Relaxed structures: Pbca PdS2(001) on Amm2 BaTiO3(100)

1 cell of PdS2(001) on 2 of BaTiO3(100), with [100] along [010]; the film is strained by +3.4% and +2.2% in the plane and −5.5% along its normal. The learned potential PET-MAD placed the film on the substrate, for up to three pairs of terminations. DFT then relaxed up to 6 Å on each side of the interface, with the rest of the substrate held and the rest of the film rigid, and the same atoms of each slab alone.

The interface (10 Ba, 30 O, 12 Pd, 24 S and 10 Ti atoms), relaxed in r2SCAN+rVV10:
86
Lattice="-4.0028 4.0134 0 -4.024 -4.0134 0 0 0 53.76" pbc="T T F"
O -3.867 -1.916 7.038
O -5.926 0.146 7.04
O -1.912 0.146 7.04
O -3.857 2.097 7.038
Ti -6.071 1.95 7.159
Ti -2.057 1.95 7.159
O -5.963 -1.945 9.038
Ba -8.018 0.006 8.956
Ba -4.005 0.006 8.956
O -5.952 2.068 9.038
Ti -2.073 -2.066 11.041
O -3.916 -1.949 11.024
O -5.96 0.1 11.025
O -1.947 0.1 11.025
Ti -2.062 1.947 11.041
O -3.906 2.064 11.024
Ba -4.019 -4.008 13.006
O -5.97 -1.952 13.006
O -1.957 -1.952 13.006
Ba -4.008 0.005 13.006
O -3.937 -1.958 14.991
Ti -2.053 -2.048 14.991
O -5.971 0.081 14.991
O -1.958 0.081 14.991
Ti -2.043 1.965 14.991
O -3.927 2.055 14.991
Ba -4.019 -4.008 16.977
O -5.97 -1.952 16.977
O -1.957 -1.952 16.977
Ba -4.008 0.005 16.977
O -3.937 -1.958 18.963
Ti -2.053 -2.048 18.963
O -5.971 0.081 18.963
O -1.958 0.081 18.963
Ti -2.043 1.965 18.963
O -3.927 2.055 18.963
Ba -4.016 -4.004 20.943
O -5.973 -1.953 20.913
O -1.959 -1.952 20.911
Ba -4.005 0.009 20.935
O -3.955 -1.965 22.949
O -5.977 0.067 22.951
O -1.963 0.069 22.957
Ti -6.04 1.979 22.997
Ti -2.026 1.983 22.992
O -3.944 2.056 22.953
Ba -4.003 0.003 24.833
O -1.968 -1.952 24.856
O -5.978 -1.946 24.855
Ba -8.025 -0.001 24.904
S -4.696 -1.53 27.757
S -3.827 1.612 27.794
Pd -5.814 0.491 28.353
Pd -1.817 0.505 28.354
S -2.932 -1.497 28.893
S -3.797 3.408 28.86
S -4.985 0.494 31.33
S -1.84 1.364 31.328
Pd -3.866 -1.525 31.884
Pd -3.856 2.488 31.888
S -6.751 0.471 32.447
S -1.866 -0.4 32.451
S -4.755 -1.536 34.903
S -3.866 1.605 34.902
Pd -5.868 0.48 35.456
Pd -1.854 0.48 35.459
S -2.984 -1.518 36.016
S -3.846 3.369 36.018
S -4.98 0.489 38.468
S -1.845 1.364 38.467
Pd -3.866 -1.528 39.025
Pd -3.856 2.489 39.024
S -1.866 -0.4 39.582
S -6.751 0.471 39.578
S -4.755 -1.536 42.035
S -3.866 1.605 42.034
Pd -5.868 0.48 42.588
Pd -1.854 0.48 42.591
S -2.986 -1.516 43.14
S -3.845 3.371 43.143
S -5.001 0.476 45.618
S -1.861 1.346 45.617
Pd -3.878 -1.55 46.126
Pd -3.878 2.477 46.127
S -1.889 -0.43 46.725
S -6.778 0.448 46.726

The strained slab of Pbca PdS2(001) alone (12 Pd and 24 S atoms), relaxed in r2SCAN+rVV10:
36
Lattice="-4.0028 4.0134 0 -4.024 -4.0134 0 0 0 32" pbc="T T F"
S -4.784 -1.552 6.505
S -3.893 1.578 6.504
Pd -5.88 0.458 7.109
Pd -1.886 0.477 7.11
S -3.004 -1.529 7.62
S -3.865 3.358 7.619
S -4.995 0.491 10.088
S -1.852 1.363 10.089
Pd -3.876 -1.526 10.644
Pd -3.867 2.488 10.643
S -1.877 -0.402 11.208
S -6.762 0.469 11.203
S -4.766 -1.538 13.66
S -3.878 1.603 13.659
Pd -5.88 0.479 14.213
Pd -1.865 0.478 14.216
S -2.995 -1.519 14.773
S -3.857 3.367 14.775
S -4.992 0.487 17.225
S -1.856 1.362 17.224
Pd -3.877 -1.529 17.782
Pd -3.867 2.487 17.781
S -1.877 -0.402 18.339
S -6.762 0.469 18.335
S -4.766 -1.538 20.792
S -3.878 1.603 20.791
Pd -5.88 0.479 21.345
Pd -1.865 0.478 21.348
S -2.997 -1.518 21.896
S -3.856 3.369 21.9
S -5.013 0.474 24.375
S -1.872 1.344 24.374
Pd -3.889 -1.552 24.883
Pd -3.89 2.475 24.884
S -1.9 -0.432 25.482
S -6.79 0.446 25.483

The interface (10 Ba, 30 O, 12 Pd, 24 S and 10 Ti atoms), relaxed in r2SCAN+rVV10:
86
Lattice="-4.0028 4.0134 0 -4.024 -4.0134 0 0 0 53.76" pbc="T T F"
O -5.97 -1.949 7.221
O -1.956 -1.949 7.221
Ba -8.022 -0.003 7.269
Ba -4.009 -0.003 7.269
O -3.953 -1.967 9.128
O -5.979 0.068 9.128
O -1.966 0.068 9.128
Ti -6.043 1.973 9.113
O -3.942 2.046 9.128
Ti -2.029 1.973 9.113
O -5.971 -1.951 11.156
O -1.958 -1.951 11.156
Ba -8.021 0.003 11.165
Ba -4.007 0.003 11.165
O -3.937 -1.958 13.126
Ti -2.053 -2.048 13.126
O -5.971 0.081 13.126
O -1.958 0.081 13.126
Ti -2.043 1.965 13.126
O -3.927 2.055 13.126
Ba -4.019 -4.008 15.112
O -5.97 -1.952 15.112
O -1.957 -1.952 15.112
Ba -4.008 0.005 15.112
O -3.937 -1.958 17.098
Ti -2.053 -2.048 17.098
O -5.971 0.081 17.098
O -1.958 0.081 17.098
Ti -2.043 1.965 17.098
O -3.927 2.055 17.098
Ba -4.019 -4.008 19.084
O -5.97 -1.952 19.084
O -1.957 -1.952 19.084
Ba -4.008 0.005 19.084
Ti -2.074 -2.063 21.054
O -3.924 -1.953 21.06
O -5.964 0.097 21.073
O -1.953 0.093 21.06
Ti -2.059 1.945 21.054
O -3.91 2.062 21.073
O -5.945 -1.96 23.054
O -1.965 -1.927 23.054
Ba -8.023 -0.002 23.124
Ba -4.015 0.004 23.124
Ti -2.09 -2.064 24.949
Ti -2.059 1.929 24.949
O -5.966 0.135 25.008
O -3.873 2.06 25.008
O -3.892 -1.913 25.079
O -1.913 0.127 25.079
S -6.133 -1.267 27.498
S -5.277 1.898 27.498
Pd -4.143 -0.136 28.032
Pd -0.138 -0.128 28.031
S -3.057 -2.15 28.626
S -2.149 0.964 28.625
S -5.089 -0.196 31.099
S -4.207 2.943 31.098
Pd -2.204 -2.193 31.655
Pd -2.194 1.82 31.657
S -4.202 -3.316 32.215
S -3.323 -0.177 32.219
S -6.204 -1.304 34.671
S -5.323 1.829 34.67
Pd -4.203 -0.186 35.227
Pd -0.19 -0.185 35.225
S -3.084 -2.2 35.787
S -2.203 0.939 35.784
S -5.087 -0.193 38.235
S -4.204 2.94 38.236
Pd -2.204 -2.192 38.792
Pd -2.19 1.821 38.793
S -4.202 -3.316 39.347
S -3.323 -0.177 39.351
S -6.204 -1.304 41.803
S -5.323 1.829 41.802
Pd -4.203 -0.186 42.359
Pd -0.19 -0.185 42.357
S -3.086 -2.201 42.912
S -2.204 0.94 42.908
S -5.069 -0.177 45.386
S -4.191 2.961 45.386
Pd -2.192 -2.17 45.895
Pd -2.167 1.833 45.894
S -4.179 -3.289 46.494
S -3.293 -0.154 46.493
